Relaxed structures: AlPS2Se2

One point defect at a time was put into AlPS2Se2: Al vacancy (next to 4 S); S vacancy; S-on-Se antisite. The perfect cell has 24 atoms. Its lattice was held, and the atoms relaxed.

AlPS2Se2 (P222), relaxed in r2SCAN+D3(BJ):
{"group": "P222", "cell": {"a": 5.662, "b": 5.928, "c": 9.681}, "sites": [["Al", "1a", 0, 0, 0], ["Al", "1f", 0.5, 0, 0.5], ["P", "1b", 0.5, 0, 0], ["P", "1h", 0.5, 0.5, 0.5], ["S", "4u", 0.2747, 0.199, 0.8853], ["Se", "4u", 0.2753, 0.2716, 0.3752]]}

AlPS2Se2 (P222), relaxed in rVV10:
{"group": "P222", "cell": {"a": 5.746, "b": 6.025, "c": 9.405}, "sites": [["Al", "1a", 0, 0, 0], ["Al", "1f", 0.5, 0, 0.5], ["P", "1b", 0.5, 0, 0], ["P", "1h", 0.5, 0.5, 0.5], ["S", "4u", 0.2732, 0.2001, 0.882], ["Se", "4u", 0.2705, 0.2702, 0.3719]]}

A neutral Al vacancy (next to 4 S) in AlPS2Se2 (P222), 24-atom cell, spin-polarized, relaxed in r2SCAN+D3(BJ):
23
Lattice="-5.6624 5.9283 0 -5.6624 -5.9283 0 5.6624 0 9.6807" pbc="T T T"
Al -5.581 -0.12 0.032
P -8.395 -0.033 0.194
S -4.013 -1.32 1.054
S -1.528 1.05 1.073
S -7.024 1.153 1.206
S -3.729 4.756 1.736
Se -7.69 -1.485 3.187
Se -1.505 -1.563 3.53
Se -4.288 1.563 3.495
Se -4.122 -4.168 3.55
Al -2.815 0.045 4.659
P -3.116 2.95 4.708
P -2.789 -2.873 4.784
Al 2.669 0.155 4.841
Se -1.634 1.799 5.816
Se -1.591 -4.297 6.024
Se -4.019 -1.491 6.014
Se 1.527 -1.549 6.051
S 1.548 1.065 8.523
S -1.417 4.871 8.544
S -1.556 -1.331 8.785
S -4.211 0.807 8.974
P 2.915 -0.068 9.644

A neutral Al vacancy (next to 4 S) in AlPS2Se2 (P222), 24-atom cell, spin-polarized, relaxed in rVV10:
23
Lattice="-5.7464 6.0253 0 -5.7464 -6.0253 0 5.7464 0 9.4046" pbc="T T T"
P -8.546 -0.037 0.093
S -4.11 -1.238 1.075
S -7.197 1.228 1.103
S -1.566 1.151 1.088
S -3.775 4.795 1.626
Se -7.773 -1.539 3.108
Se -4.186 -4.294 3.441
Se -1.485 -1.599 3.406
Se -4.334 1.548 3.397
Al -2.83 0.01 4.568
P -2.808 -2.956 4.658
P -3.154 2.959 4.654
Al 2.725 0.131 4.775
Se -1.642 1.778 5.774
Se -1.551 -4.395 5.908
Se -4.098 -1.555 5.891
Se 1.554 -1.585 6.013
S 1.57 1.139 8.208
S -1.474 4.97 8.251
S -1.538 -1.294 8.391
S -4.356 0.745 8.605
Al 0.067 -0.049 9.39
P 2.966 0.001 9.37

A neutral S vacancy in AlPS2Se2 (P222), 24-atom cell, relaxed in r2SCAN+D3(BJ):
23
Lattice="-5.6624 5.9283 0 -5.6624 -5.9283 0 5.6624 0 9.6807" pbc="T T T"
Al -5.437 -0.242 0.08
S -9.605 -1.229 0.883
S -3.942 -1.443 1.148
S -6.968 1.089 1.07
S -1.556 1.113 1.065
Se -4.125 -4.28 3.619
Se -7.332 -1.533 3.69
Se -4.181 1.638 3.66
Se -1.599 -1.626 3.773
P -2.951 -2.933 4.941
Al -2.904 0.03 4.872
Al 2.69 0.028 4.931
P -2.907 2.997 4.871
Se -1.602 1.647 6.039
Se 1.424 -1.629 6.084
Se -4.239 -1.533 6.08
Se -1.881 -4.31 6.322
S -1.342 -1.033 8.351
S -1.514 4.818 8.436
S -3.992 1.302 8.615
Al -5.611 0.019 9.605
P -2.672 0.045 9.563
P 2.75 -0.049 9.612

A neutral S vacancy in AlPS2Se2 (P222), 24-atom cell, relaxed in rVV10:
23
Lattice="-5.7464 6.0253 0 -5.7464 -6.0253 0 5.7464 0 9.4046" pbc="T T T"
Al -5.563 -0.314 0.113
S -4.001 4.741 0.89
S -3.974 -1.475 1.097
S -7.057 1.071 1.115
S -1.52 1.093 1.151
Se -4.213 -4.352 3.454
Se -4.289 1.683 3.504
Se -1.611 -1.64 3.596
Se -7.415 -1.538 3.565
Al -2.962 0.038 4.683
P -2.954 3.053 4.725
P -2.996 -2.974 4.785
Al 2.709 0.038 4.787
Se 1.407 -1.646 5.943
Se -4.329 -1.538 5.91
Se -1.617 1.656 5.875
Se -1.91 -4.385 6.192
S -1.378 -1.064 8.063
S -1.489 4.941 8.137
S -4.045 1.345 8.393
P -2.722 0.034 9.31
P 2.822 0.01 9.317
Al -5.672 0.015 9.362

A neutral S-on-Se antisite in AlPS2Se2 (P222), 24-atom cell, relaxed in r2SCAN+D3(BJ):
24
Lattice="-5.6624 5.9283 0 -5.6624 -5.9283 0 5.6624 0 9.6807" pbc="T T T"
Al -5.692 0.012 0.001
P -2.857 0 0.004
S -4.14 -1.158 1.13
S -7.256 1.203 1.09
S -1.578 1.191 1.098
S -4.13 4.772 1.124
Se -7.222 -1.59 3.614
Se -1.558 -1.643 3.616
Se -4.104 1.608 3.618
S -3.947 -4.312 3.766
Al -2.827 -0.017 4.812
P -2.828 2.971 4.815
P -2.798 -3 4.857
Al -8.447 0.023 4.87
Se -4.096 -1.634 6.022
Se 1.568 -1.596 6.026
Se -1.543 1.606 6.002
Se -1.509 -4.313 6.097
S -4.135 1.16 8.536
S -1.577 -1.185 8.578
S 1.533 1.17 8.556
S -1.586 4.728 8.592
P -2.859 0.004 9.671
Al 5.637 0 9.675

A neutral S-on-Se antisite in AlPS2Se2 (P222), 24-atom cell, relaxed in rVV10:
24
Lattice="-5.7464 6.0253 0 -5.7464 -6.0253 0 5.7464 0 9.4046" pbc="T T T"
P -2.9 -0.002 0.006
S -4.217 -1.179 1.132
S -7.356 1.238 1.077
S -1.595 1.215 1.099
S -4.197 4.851 1.13
Se -1.557 -1.664 3.478
Se -7.299 -1.608 3.481
Se -4.192 1.627 3.484
S -4.017 -4.391 3.64
P -2.839 -3.051 4.721
Al -8.569 0.024 4.735
Al -2.869 -0.018 4.673
P -2.87 3.02 4.676
Se -4.187 -1.656 5.876
Se 1.565 -1.611 5.883
Se -1.539 1.623 5.858
Se -1.501 -4.39 5.961
S -1.594 -1.211 8.301
S -4.211 1.182 8.253
S 1.55 1.192 8.275
S -1.602 4.791 8.326
P -2.902 0.007 9.391
Al -0.032 0.014 9.4
Al 5.719 -0.002 9.402
